Relaxed structures from a DFT study of interstitial H near the interface of SiO2 on Si(001) (model 3)

They can include metastable forms and reference structures, such as a clean host or a free molecule. Learned potentials proposed many of the starting structures, and made any amorphous part.

A periodic cell (H7O69Si133, charge -1), relaxed in r2SCAN:
209
Lattice="10.8886 0 0 0 10.8886 0 0.5359 0.1607 30.0152" pbc="T T T"
O 8.326 2.723 0.244
O 2.827 8.207 0.176
Si 1.67 7.118 0.616
Si 3.945 9.334 0.633
Si 1.286 1.296 0.708
Si 7.256 1.571 0.749
Si 4.408 4.115 0.652
Si 9.146 9.121 0.739
Si 9.446 3.795 0.814
Si 7.457 7.399 0.768
Si 2.824 5.422 1.857
Si 2.831 0.049 1.971
Si 8.327 5.532 1.958
Si 0.095 8.224 1.969
Si 5.584 8.223 1.95
Si 5.688 2.772 2.058
Si 8.301 10.861 2.092
Si 0.046 2.632 2.168
Si 4.231 1.396 3.329
Si 1.489 4.097 3.322
Si 4.226 6.775 3.266
Si 1.459 9.582 3.348
Si 6.991 4.174 3.395
Si 9.716 6.803 3.372
Si 6.846 9.581 3.411
Si 9.632 1.282 3.514
Si 2.853 8.164 4.636
Si 2.858 2.749 4.691
Si 0.162 5.444 4.735
Si 5.562 5.476 4.72
Si 8.282 8.178 4.689
Si 5.532 0.05 4.767
Si 8.296 2.749 4.759
Si 0.144 10.859 4.814
Si 1.504 1.385 6.089
Si 6.916 1.403 6.11
Si 4.211 4.104 6.075
Si 9.682 4.085 6.1
Si 1.52 6.824 6.065
Si 6.931 6.832 6.08
Si 4.174 9.526 6.064
Si 9.631 9.505 6.109
Si 8.296 5.449 7.428
Si 2.861 5.464 7.446
Si 5.557 8.191 7.435
Si 11.017 8.152 7.436
Si 2.836 10.892 7.439
Si 0.14 2.723 7.464
Si 5.56 2.755 7.455
Si 8.284 10.905 7.45
Si 4.196 1.378 8.783
Si 9.65 1.366 8.827
Si 1.504 4.087 8.806
Si 6.941 4.101 8.811
Si 4.218 6.825 8.821
Si 9.664 6.791 8.793
Si 1.468 9.531 8.799
Si 6.906 9.555 8.805
Si 8.277 8.155 10.116
Si 2.866 2.729 10.168
Si 8.286 2.736 10.188
Si 11.02 5.427 10.154
Si 5.59 5.458 10.174
Si 2.835 8.189 10.171
Si 5.54 10.934 10.153
Si 11.009 10.879 10.178
Si 1.508 1.358 11.518
Si 6.873 1.4 11.539
Si 4.24 4.088 11.536
Si 9.67 4.091 11.546
Si 1.494 6.776 11.511
Si 6.955 6.816 11.535
Si 9.611 9.495 11.489
Si 4.183 9.589 11.521
Si 10.941 8.08 12.822
Si 5.567 8.22 12.817
Si 8.201 10.841 12.806
Si 11.049 2.712 12.864
Si 2.9 5.453 12.885
Si 8.314 5.453 12.924
Si 2.84 10.924 12.944
Si 5.564 2.774 12.981
Si 9.582 1.313 14.065
Si 1.41 9.429 14.111
Si 1.554 4.065 14.227
Si 4.27 6.884 14.207
Si 9.654 6.789 14.339
Si 6.877 9.521 14.255
Si 4.202 1.408 14.369
Si 6.963 4.158 14.351
Si 10.878 10.755 15.374
Si 8.37 2.669 15.54
Si 2.779 8.159 15.502
Si 11.088 5.384 15.608
Si 8.255 8.196 15.647
Si 3.063 2.989 15.733
Si 5.766 5.765 15.658
Si 5.563 10.89 15.674
O 1.08 0.904 16.03
Si 10.114 3.622 16.796
Si 7.246 1.14 16.925
Si 4.217 4.638 16.875
Si 1.769 6.565 16.913
Si 3.968 9.607 16.86
Si 9.403 9.764 16.905
Si 0.855 1.993 17.213
O 2.363 2.605 17.218
Si 6.913 7.124 17.267
O 3.002 5.612 17.424
O 8.336 10.905 17.425
H 3.063 10.537 17.591
O 5 4.007 18.15
O 6.717 1.986 18.209
H 9.721 3.996 18.167
O 1.064 7.215 18.228
O 9.987 8.994 18.223
Si 5.325 8.498 18.357
O 0.403 1.158 18.511
Si 6.295 3.392 18.894
O 7.547 4.436 18.871
O 9.55 6.439 18.948
Si 10.6 7.687 18.979
Si 7.981 5.994 19.151
O 5.884 9.819 19.157
O 4.744 7.471 19.503
Si 10.961 1.216 20.096
O 9.36 1.15 20.337
O 5.847 3.1 20.394
O 10.985 8.155 20.471
O 0.696 2.597 20.63
O 7.726 6.242 20.739
Si 5.642 10.376 20.674
O 0.742 10.773 20.747
O 4.66 0.765 20.762
O 3.274 2.945 21.012
Si 4.569 7.619 21.124
O 7.079 10.821 21.179
Si 4.731 2.311 21.265
O 1.602 4.944 21.423
Si 10.929 9.473 21.43
Si 8.584 0.348 21.543
O 3.042 7.236 21.489
O 4.951 9.153 21.499
Si 1.798 3.322 21.563
O 9.38 9.824 21.706
O 5.517 6.607 21.936
Si 7 6.014 22.193
Si 2.341 6.052 22.348
O 6.988 4.47 22.662
O 8.544 1.294 22.813
O 5.215 2.469 22.787
O 0.81 9.15 22.8
O 1.524 2.775 23.053
O 3.491 5.23 23.132
O 1.349 6.685 23.447
O 7.679 6.906 23.361
Si 6.279 3.36 23.666
H 1.965 3.17 23.813
Si 0.634 8.043 23.962
O 9.986 7.707 24.213
Si 8.224 0.964 24.439
H 9.086 10.598 24.386
O 7.227 2.423 24.509
O 5.368 4.287 24.675
Si 3.967 5.057 24.659
Si 8.539 7.232 24.694
O 6.888 10.866 24.922
O 2.769 4.169 25.315
O 1.289 8.579 25.322
O 4.067 6.503 25.37
O 9.297 1.633 25.54
O 8.712 5.859 25.565
O 7.872 8.388 25.61
O 5.354 8.799 25.766
Si 6.787 9.584 25.871
H 2.827 10.526 25.852
O 0.767 2.723 26.204
Si 2.108 9.397 26.446
Si 4.497 7.619 26.459
Si 2.041 3.594 26.631
Si 10.142 2.304 26.669
Si 8.976 5.254 27.037
O 9.427 3.705 27.124
O 3.173 8.327 27.085
O 3.113 2.656 27.396
O 6.903 10.143 27.42
O 5.318 4.153 27.463
O 1.636 4.844 27.573
O 5.351 6.832 27.606
O 1.086 9.977 27.569
O 10.178 6.123 27.747
O 5.36 1.442 27.764
O 10.35 1.237 27.907
O 7.606 5.422 27.882
Si 4.58 2.823 28.036
Si 6.022 5.459 28.137
Si 6.161 0.219 28.469
Si 0.583 5.571 28.553
Si 11.011 10.803 28.566
O 9.908 9.772 29.189
O 1.391 6.754 29.309
O 5.107 10.202 29.321
H 7.692 7.334 29.354
O 7.225 0.918 29.474
O 4.43 3.107 29.634
O 10.941 4.483 29.626
H 2.354 2.402 29.742
O 5.778 5.361 29.752
O 0.953 0.344 29.896

A periodic cell (H7O69Si133, charge -1), relaxed in r2SCAN:
209
Lattice="10.8886 0 0 0 10.8886 0 0.5359 0.1607 30.0152" pbc="T T T"
O 2.798 8.204 0.139
O 8.306 2.72 0.243
Si 4.39 4.135 0.636
Si 1.636 7.117 0.588
Si 3.919 9.329 0.608
Si 1.276 1.31 0.704
Si 9.137 9.128 0.731
Si 7.233 1.581 0.77
Si 9.419 3.794 0.822
Si 7.45 7.399 0.76
Si 2.801 5.429 1.842
Si 5.568 8.225 1.931
Si 2.82 0.049 1.957
Si 8.317 5.538 1.966
Si 0.084 8.227 1.963
Si 5.669 2.795 2.058
Si 8.29 10.863 2.092
Si 10.92 2.635 2.167
Si 4.222 1.398 3.322
Si 1.481 4.098 3.319
Si 4.215 6.776 3.256
Si 1.455 9.581 3.343
Si 6.983 4.179 3.403
Si 9.713 6.805 3.374
Si 6.836 9.576 3.404
Si 9.625 1.281 3.516
Si 2.852 8.166 4.637
Si 2.853 2.749 4.69
Si 0.161 5.446 4.737
Si 5.553 5.482 4.722
Si 8.277 8.179 4.69
Si 5.53 0.053 4.762
Si 8.292 2.75 4.763
Si 0.143 10.86 4.813
Si 1.504 1.384 6.092
Si 6.916 1.4 6.113
Si 4.21 4.102 6.078
Si 9.684 4.085 6.104
Si 1.522 6.823 6.069
Si 6.93 6.832 6.083
Si 4.178 9.527 6.066
Si 9.632 9.504 6.112
Si 8.299 5.45 7.433
Si 0.133 8.152 7.442
Si 5.564 8.193 7.443
Si 2.841 10.893 7.444
Si 0.145 2.723 7.471
Si 5.564 2.755 7.461
Si 2.865 5.463 7.453
Si 8.289 10.905 7.457
Si 4.204 1.376 8.792
Si 9.66 1.363 8.836
Si 1.513 4.083 8.817
Si 6.949 4.099 8.818
Si 4.228 6.823 8.829
Si 9.672 6.787 8.802
Si 1.479 9.528 8.807
Si 6.92 9.552 8.818
Si 8.296 8.154 10.135
Si 2.881 2.73 10.184
Si 8.298 2.735 10.197
Si 11.031 5.426 10.167
Si 5.602 5.458 10.186
Si 2.848 8.187 10.181
Si 5.549 10.929 10.163
Si 11.025 10.879 10.189
Si 1.53 1.351 11.533
Si 6.883 1.398 11.545
Si 1.511 6.771 11.525
Si 6.969 6.813 11.549
Si 9.64 9.492 11.509
Si 4.201 9.58 11.539
Si 4.255 4.092 11.556
Si 9.686 4.086 11.56
Si 5.583 8.211 12.842
Si 8.213 10.838 12.807
Si 11.074 2.707 12.876
Si 2.917 5.459 12.911
Si 8.33 5.451 12.938
Si 10.984 8.083 12.851
Si 5.581 2.77 12.998
Si 2.864 10.916 12.967
Si 9.604 1.3 14.06
Si 1.582 4.056 14.248
Si 4.287 6.884 14.249
Si 1.468 9.412 14.163
Si 9.68 6.788 14.346
Si 6.903 9.519 14.267
Si 4.229 1.399 14.394
Si 6.982 4.152 14.366
Si 10.901 10.746 15.376
Si 8.408 2.666 15.535
Si 11.118 5.39 15.614
Si 2.86 8.19 15.601
Si 5.777 5.746 15.687
Si 8.286 8.197 15.651
Si 5.605 10.891 15.697
Si 3.088 2.974 15.768
O 1.085 0.937 15.992
Si 10.132 3.635 16.805
Si 7.291 1.148 16.928
Si 4.237 4.617 16.928
Si 1.798 6.561 16.937
Si 9.432 9.761 16.922
Si 4.067 9.647 16.988
Si 0.855 1.988 17.209
O 2.369 2.582 17.243
Si 6.916 7.144 17.247
O 2.999 5.573 17.444
O 8.377 10.912 17.44
H 3.119 10.61 17.615
O 6.749 2.021 18.177
O 4.999 3.994 18.217
H 9.703 3.999 18.167
O 10.012 8.971 18.231
O 1.063 7.173 18.253
O 0.36 1.099 18.46
Si 5.416 8.495 18.496
Si 6.314 3.38 18.934
O 7.539 4.458 18.923
O 9.528 6.406 18.931
Si 10.586 7.641 18.977
Si 7.944 6.028 19.13
O 4.734 7.297 19.402
O 6.118 9.577 19.472
Si 11.053 1.152 20.069
O 5.921 3.042 20.435
O 9.511 1.31 20.494
O 0.96 2.451 20.538
O 10.923 8.055 20.497
O 7.652 6.38 20.7
O 0.738 10.646 20.66
O 7.112 0.399 20.892
O 4.694 0.684 21.019
Si 4.356 7.6 20.976
Si 5.719 10.241 21.008
O 3.427 2.993 21.116
O 4.335 9.169 21.18
Si 4.84 2.239 21.335
O 2.893 6.967 21.261
Si 10.851 9.417 21.375
Si 8.57 0.397 21.468
Si 1.907 3.165 21.611
O 1.491 4.743 21.606
O 9.294 9.816 21.558
O 5.427 6.817 21.936
Si 6.906 6.222 22.141
Si 2.285 5.943 22.327
H 6.29 9.641 22.254
O 6.916 4.667 22.631
O 0.675 9.153 22.797
O 5.321 2.513 22.867
O 8.655 1.009 22.977
O 1.621 2.476 23.05
O 3.504 5.242 23.134
O 7.638 7.044 23.344
O 1.373 6.689 23.43
Si 6.254 3.574 23.636
H 1.976 2.906 23.833
Si 0.637 8.026 23.942
O 10.011 7.635 24.264
Si 8.097 1.272 24.447
O 7.324 2.7 24.486
O 5.37 4.402 24.722
Si 3.94 5.134 24.667
Si 8.524 7.244 24.675
O 7.158 10.907 24.938
O 2.771 4.218 25.337
O 4.039 6.596 25.343
O 1.316 8.589 25.288
O 9.367 1.429 25.457
O 8.591 5.847 25.525
O 7.967 8.447 25.625
O 5.44 8.867 25.721
H 2.779 10.598 25.792
Si 6.879 9.621 25.887
O 0.759 2.717 26.146
Si 4.545 7.696 26.413
Si 2.117 9.439 26.398
Si 10.149 2.247 26.595
Si 2.033 3.589 26.617
O 9.334 3.618 26.937
Si 8.921 5.193 26.965
O 3.244 8.437 27.044
O 3.091 2.628 27.372
O 5.251 4.181 27.439
O 6.926 10.206 27.415
O 5.405 6.867 27.533
O 1.085 9.978 27.535
O 1.617 4.804 27.593
O 5.363 1.467 27.742
O 10.152 6.03 27.656
O 10.336 1.213 27.846
O 7.586 5.339 27.867
Si 4.552 2.834 28.024
Si 6 5.47 28.104
Si 6.143 0.243 28.478
Si 0.543 5.547 28.534
Si 11.014 10.796 28.544
O 9.912 9.774 29.174
O 1.332 6.75 29.283
H 7.704 7.313 29.343
O 5.085 10.2 29.287
O 7.193 0.933 29.492
O 4.422 3.114 29.619
O 10.879 4.471 29.6
O 5.732 5.392 29.713
H 2.347 2.433 29.754
O 0.953 0.376 29.853

A periodic cell (H7O69Si133, net moment 1 μB), relaxed in r2SCAN:
209
Lattice="10.8886 0 0 0 10.8886 0 0.5359 0.1607 30.0152" pbc="T T T"
O 2.798 8.203 0.141
O 8.311 2.717 0.245
Si 4.389 4.133 0.62
Si 1.634 7.116 0.574
Si 3.921 9.328 0.597
Si 1.274 1.303 0.688
Si 7.448 7.393 0.747
Si 9.134 9.125 0.715
Si 7.234 1.578 0.757
Si 9.425 3.793 0.812
Si 2.803 5.428 1.839
Si 5.57 8.221 1.926
Si 2.82 0.048 1.952
Si 8.316 5.536 1.962
Si 0.081 8.228 1.957
Si 5.668 2.793 2.051
Si 8.292 10.859 2.088
Si 0.04 2.633 2.162
Si 4.214 6.775 3.246
Si 4.223 1.395 3.312
Si 1.484 4.098 3.312
Si 1.455 9.579 3.332
Si 6.981 4.176 3.392
Si 9.714 6.803 3.365
Si 6.838 9.573 3.396
Si 9.627 1.281 3.502
Si 2.853 8.165 4.636
Si 2.855 2.747 4.688
Si 0.162 5.444 4.734
Si 5.555 5.483 4.72
Si 8.279 8.177 4.69
Si 5.531 0.051 4.758
Si 8.292 2.749 4.761
Si 0.143 10.857 4.81
Si 1.505 1.381 6.084
Si 6.918 1.397 6.106
Si 4.213 4.1 6.07
Si 9.685 4.084 6.097
Si 1.524 6.821 6.064
Si 6.931 6.83 6.078
Si 4.18 9.526 6.06
Si 9.635 9.503 6.106
Si 8.302 5.448 7.435
Si 0.137 8.15 7.445
Si 5.565 8.192 7.445
Si 2.843 10.891 7.446
Si 0.146 2.722 7.472
Si 5.567 2.753 7.462
Si 2.868 5.461 7.455
Si 8.291 10.903 7.459
Si 4.205 1.376 8.789
Si 9.661 1.363 8.833
Si 1.515 4.082 8.813
Si 6.95 4.099 8.816
Si 4.229 6.821 8.826
Si 9.673 6.787 8.8
Si 1.481 9.528 8.805
Si 6.921 9.55 8.816
Si 8.298 8.152 10.14
Si 2.884 2.729 10.19
Si 8.3 2.734 10.204
Si 11.034 5.424 10.172
Si 5.604 5.457 10.192
Si 2.851 8.185 10.188
Si 5.551 10.928 10.169
Si 11.027 10.878 10.194
Si 1.53 1.351 11.533
Si 6.882 1.401 11.547
Si 1.512 6.77 11.526
Si 9.641 9.492 11.51
Si 4.201 9.581 11.54
Si 4.256 4.091 11.558
Si 9.686 4.087 11.561
Si 6.969 6.813 11.552
Si 8.215 10.838 12.815
Si 11.076 2.706 12.889
Si 2.917 5.457 12.92
Si 8.332 5.451 12.949
Si 10.985 8.083 12.859
Si 5.585 8.211 12.854
Si 5.581 2.77 13.008
Si 2.866 10.917 12.976
Si 9.598 1.307 14.064
Si 1.466 9.416 14.165
Si 1.581 4.059 14.256
Si 4.282 6.885 14.255
Si 6.903 9.523 14.274
Si 4.225 1.402 14.399
Si 6.981 4.154 14.372
Si 9.681 6.789 14.352
Si 10.898 10.748 15.386
Si 8.409 2.668 15.551
Si 11.117 5.391 15.63
Si 2.856 8.192 15.611
Si 5.776 5.749 15.698
Si 8.287 8.2 15.663
Si 5.605 10.894 15.707
Si 3.089 2.977 15.783
O 1.081 0.949 15.985
Si 10.132 3.638 16.822
Si 7.289 1.151 16.944
Si 4.237 4.622 16.946
Si 9.433 9.765 16.939
Si 1.795 6.565 16.953
Si 4.068 9.648 16.99
Si 0.854 1.983 17.22
O 2.369 2.579 17.25
Si 6.922 7.14 17.252
O 8.374 10.914 17.447
O 2.998 5.577 17.452
H 3.124 10.605 17.631
O 6.743 2.026 18.185
O 5 3.999 18.229
H 9.706 4.001 18.184
O 10.014 8.974 18.241
O 1.062 7.179 18.264
O 0.353 1.08 18.455
Si 5.419 8.493 18.505
Si 6.316 3.384 18.949
O 7.541 4.46 18.922
O 9.528 6.411 18.934
Si 10.587 7.645 18.995
Si 7.948 6.027 19.144
O 4.737 7.296 19.402
O 6.118 9.588 19.461
Si 11.057 1.152 20.07
O 5.926 3.048 20.448
O 9.516 1.316 20.495
O 0.97 2.458 20.505
O 10.922 8.059 20.511
O 7.65 6.382 20.705
O 0.743 10.65 20.666
O 7.118 0.4 20.882
O 4.699 0.689 21.017
Si 4.356 7.603 20.98
Si 5.724 10.248 21.008
O 3.429 2.997 21.116
O 4.341 9.173 21.169
Si 4.84 2.243 21.345
O 2.892 6.973 21.258
Si 10.855 9.425 21.39
Si 8.572 0.404 21.47
Si 1.904 3.169 21.596
O 1.491 4.747 21.592
O 9.298 9.825 21.566
O 5.426 6.821 21.938
Si 6.903 6.223 22.149
H 6.295 9.644 22.25
Si 2.284 5.944 22.321
O 6.913 4.668 22.636
O 0.681 9.158 22.808
O 5.319 2.514 22.876
O 8.647 1.022 22.975
O 1.599 2.469 23.025
O 3.504 5.244 23.127
O 7.636 7.048 23.346
O 1.373 6.688 23.426
Si 6.252 3.577 23.643
H 1.958 2.88 23.816
Si 0.638 8.023 23.945
O 10.012 7.63 24.262
Si 8.092 1.275 24.448
O 7.32 2.704 24.497
O 5.367 4.409 24.725
Si 3.935 5.137 24.661
Si 8.525 7.244 24.675
O 7.155 10.907 24.933
O 2.768 4.216 25.327
O 4.029 6.597 25.342
O 1.313 8.578 25.298
O 9.362 1.425 25.459
O 8.588 5.845 25.524
O 7.971 8.448 25.627
O 5.442 8.863 25.711
H 2.773 10.598 25.782
Si 6.88 9.619 25.878
O 0.757 2.713 26.139
Si 4.544 7.697 26.406
Si 2.12 9.438 26.395
Si 10.148 2.246 26.59
Si 2.03 3.587 26.605
O 9.337 3.617 26.941
Si 8.919 5.191 26.962
O 3.251 8.444 27.047
O 3.087 2.627 27.367
O 5.249 4.18 27.438
O 6.925 10.202 27.41
O 5.405 6.868 27.528
O 1.094 9.978 27.541
O 1.615 4.8 27.585
O 5.362 1.467 27.739
O 10.147 6.031 27.658
O 10.339 1.215 27.848
O 7.586 5.336 27.87
Si 4.547 2.834 28.014
Si 5.999 5.47 28.094
Si 6.143 0.243 28.466
Si 0.543 5.547 28.521
Si 11.013 10.794 28.536
O 9.907 9.769 29.164
O 1.333 6.749 29.275
H 7.698 7.304 29.332
O 5.087 10.202 29.285
O 7.194 0.93 29.486
O 4.414 3.111 29.614
O 10.885 4.475 29.6
H 2.342 2.417 29.73
O 5.729 5.394 29.708
O 0.935 0.365 29.864

A periodic cell (H7O69Si133, charge +1), relaxed in r2SCAN:
209
Lattice="10.8886 0 0 0 10.8886 0 0.5359 0.1607 30.0152" pbc="T T T"
O 2.821 8.196 0.171
O 8.337 2.71 0.258
Si 4.422 4.11 0.647
Si 1.668 7.101 0.615
Si 3.932 9.325 0.645
Si 1.287 1.319 0.718
Si 9.152 9.113 0.745
Si 7.264 1.575 0.795
Si 9.451 3.781 0.84
Si 7.464 7.39 0.766
Si 2.835 5.414 1.854
Si 5.591 8.22 1.946
Si 2.824 0.048 1.973
Si 8.34 5.532 1.966
Si 0.102 8.216 1.97
Si 5.694 2.782 2.076
Si 8.317 10.852 2.108
Si 0.055 2.633 2.196
Si 4.236 1.393 3.333
Si 1.507 4.098 3.333
Si 4.239 6.769 3.263
Si 7.007 4.176 3.404
Si 9.728 6.8 3.381
Si 1.465 9.575 3.35
Si 6.856 9.572 3.415
Si 9.646 1.272 3.53
Si 2.869 8.162 4.631
Si 2.874 2.749 4.702
Si 0.181 5.447 4.743
Si 5.579 5.478 4.722
Si 8.294 8.176 4.697
Si 5.545 0.049 4.768
Si 8.311 2.748 4.764
Si 0.162 10.854 4.823
Si 1.521 1.383 6.095
Si 6.933 1.402 6.111
Si 4.234 4.106 6.078
Si 9.701 4.084 6.101
Si 1.543 6.83 6.068
Si 6.946 6.827 6.085
Si 4.188 9.523 6.062
Si 9.648 9.504 6.115
Si 8.318 5.449 7.429
Si 2.892 5.476 7.446
Si 0.152 8.157 7.439
Si 5.571 8.186 7.432
Si 2.856 10.891 7.441
Si 0.158 2.724 7.466
Si 5.584 2.758 7.457
Si 8.305 10.909 7.453
Si 4.222 1.377 8.778
Si 9.673 1.37 8.834
Si 1.535 4.095 8.788
Si 6.967 4.102 8.815
Si 4.241 6.833 8.842
Si 9.691 6.791 8.789
Si 1.489 9.536 8.806
Si 6.926 9.546 8.79
Si 2.893 2.742 10.149
Si 11.062 5.434 10.139
Si 8.304 8.159 10.103
Si 5.565 10.919 10.134
Si 8.309 2.741 10.197
Si 5.628 5.463 10.186
Si 2.852 8.204 10.191
Si 11.037 10.888 10.187
Si 1.546 1.382 11.509
Si 6.894 1.37 11.52
Si 4.266 4.085 11.528
Si 9.725 4.1 11.527
Si 1.506 6.785 11.525
Si 7.006 6.824 11.54
Si 9.625 9.501 11.482
Si 4.21 9.611 11.534
Si 10.939 8.095 12.832
Si 5.608 8.235 12.809
Si 8.23 10.843 12.812
Si 5.572 2.724 12.946
Si 11.082 2.718 12.861
Si 2.932 5.459 12.877
Si 8.403 5.466 12.913
Si 2.883 0.094 12.955
Si 9.629 1.308 14.062
Si 1.413 9.495 14.058
Si 1.58 4.084 14.222
Si 7.059 4.054 14.211
Si 4.321 6.881 14.183
Si 6.885 9.546 14.265
Si 9.681 6.821 14.404
Si 4.223 1.453 14.453
Si 2.838 8.277 15.404
Si 10.891 10.759 15.394
Si 8.431 2.673 15.528
Si 5.892 5.614 15.469
Si 0.307 5.415 15.644
Si 8.185 8.203 15.702
Si 5.627 10.915 15.735
Si 3.003 3.05 15.821
O 1.036 0.918 16.134
Si 10.12 3.692 16.804
Si 4.377 4.637 16.814
Si 1.888 6.731 16.882
Si 9.402 9.749 16.926
Si 3.9 9.764 16.852
Si 7.321 1.173 16.957
Si 6.88 6.889 17.207
Si 0.792 2.034 17.284
O 2.297 2.673 17.298
H 2.993 10.787 17.412
O 3.514 6.099 17.475
O 8.386 10.922 17.49
O 5.104 4.068 18.148
O 4.189 8.732 18.125
O 6.781 2.014 18.242
H 9.669 4.077 18.151
O 1.143 7.203 18.248
Si 4.766 7.236 18.181
O 10.057 8.983 18.219
O 11.194 1.241 18.596
Si 6.336 3.384 18.966
O 9.569 6.454 18.966
Si 10.651 7.678 18.983
O 7.591 4.413 19.086
Si 8.004 5.996 19.194
O 4.835 6.764 19.713
Si 10.886 1.251 20.183
O 5.772 3.036 20.413
O 9.288 1.165 20.484
O 11.057 8.137 20.472
O 0.611 2.626 20.744
O 7.697 6.408 20.743
O 0.675 10.791 20.783
O 4.914 9.079 20.977
O 7.007 10.738 21.048
O 3.208 3.011 21.059
Si 4.602 7.512 21.15
O 4.561 0.784 21.154
Si 4.649 2.384 21.372
Si 10.918 9.447 21.426
Si 8.5 0.205 21.542
O 1.549 4.992 21.485
Si 1.732 3.369 21.636
O 3.061 7.255 21.555
Si 5.507 10.443 21.619
O 9.333 9.707 21.656
Si 7.095 6.199 22.25
O 5.606 6.842 22.217
Si 2.325 6.082 22.4
O 7.043 4.629 22.669
O 0.772 9.179 22.817
O 5.179 2.695 22.867
O 8.479 0.944 22.97
O 1.497 2.834 23.136
H 5.531 10.322 23.078
O 3.487 5.257 23.165
O 7.929 7.026 23.356
O 1.36 6.729 23.508
Si 6.246 3.614 23.67
H 1.982 3.222 23.873
Si 0.742 8.126 24.039
Si 8.056 1.237 24.496
O 7.215 2.625 24.498
O 10.133 7.826 24.498
O 5.423 4.522 24.726
Si 3.945 5.164 24.709
Si 8.669 7.261 24.78
O 7.184 10.851 25.02
O 2.82 4.18 25.349
O 1.559 8.743 25.262
O 9.386 1.466 25.39
O 3.986 6.621 25.387
O 8.738 5.828 25.542
O 7.959 8.387 25.704
O 5.447 8.843 25.752
Si 6.89 9.57 25.979
H 2.953 10.696 26.042
O 0.794 2.686 26.153
Si 4.556 7.681 26.475
Si 2.238 9.506 26.515
Si 10.176 2.226 26.58
Si 2.067 3.554 26.638
O 9.37 3.591 26.945
Si 8.985 5.168 27.002
O 3.297 8.438 27.159
O 3.127 2.594 27.383
O 5.288 4.146 27.438
O 5.439 6.825 27.541
O 6.943 10.153 27.492
O 1.654 4.781 27.594
O 1.107 9.962 27.579
O 5.403 1.44 27.743
O 10.196 6.005 27.711
O 10.317 1.159 27.798
O 7.621 5.322 27.847
Si 4.588 2.803 28.038
Si 6.038 5.43 28.113
Si 6.158 0.23 28.526
Si 0.598 5.515 28.569
Si 11.012 10.788 28.562
O 9.919 9.759 29.187
O 1.387 6.719 29.303
H 7.715 7.305 29.349
O 5.081 10.21 29.325
O 7.213 0.928 29.521
O 4.457 3.087 29.628
O 10.939 4.426 29.623
O 5.778 5.353 29.719
H 2.373 2.44 29.776
O 0.927 0.42 29.861
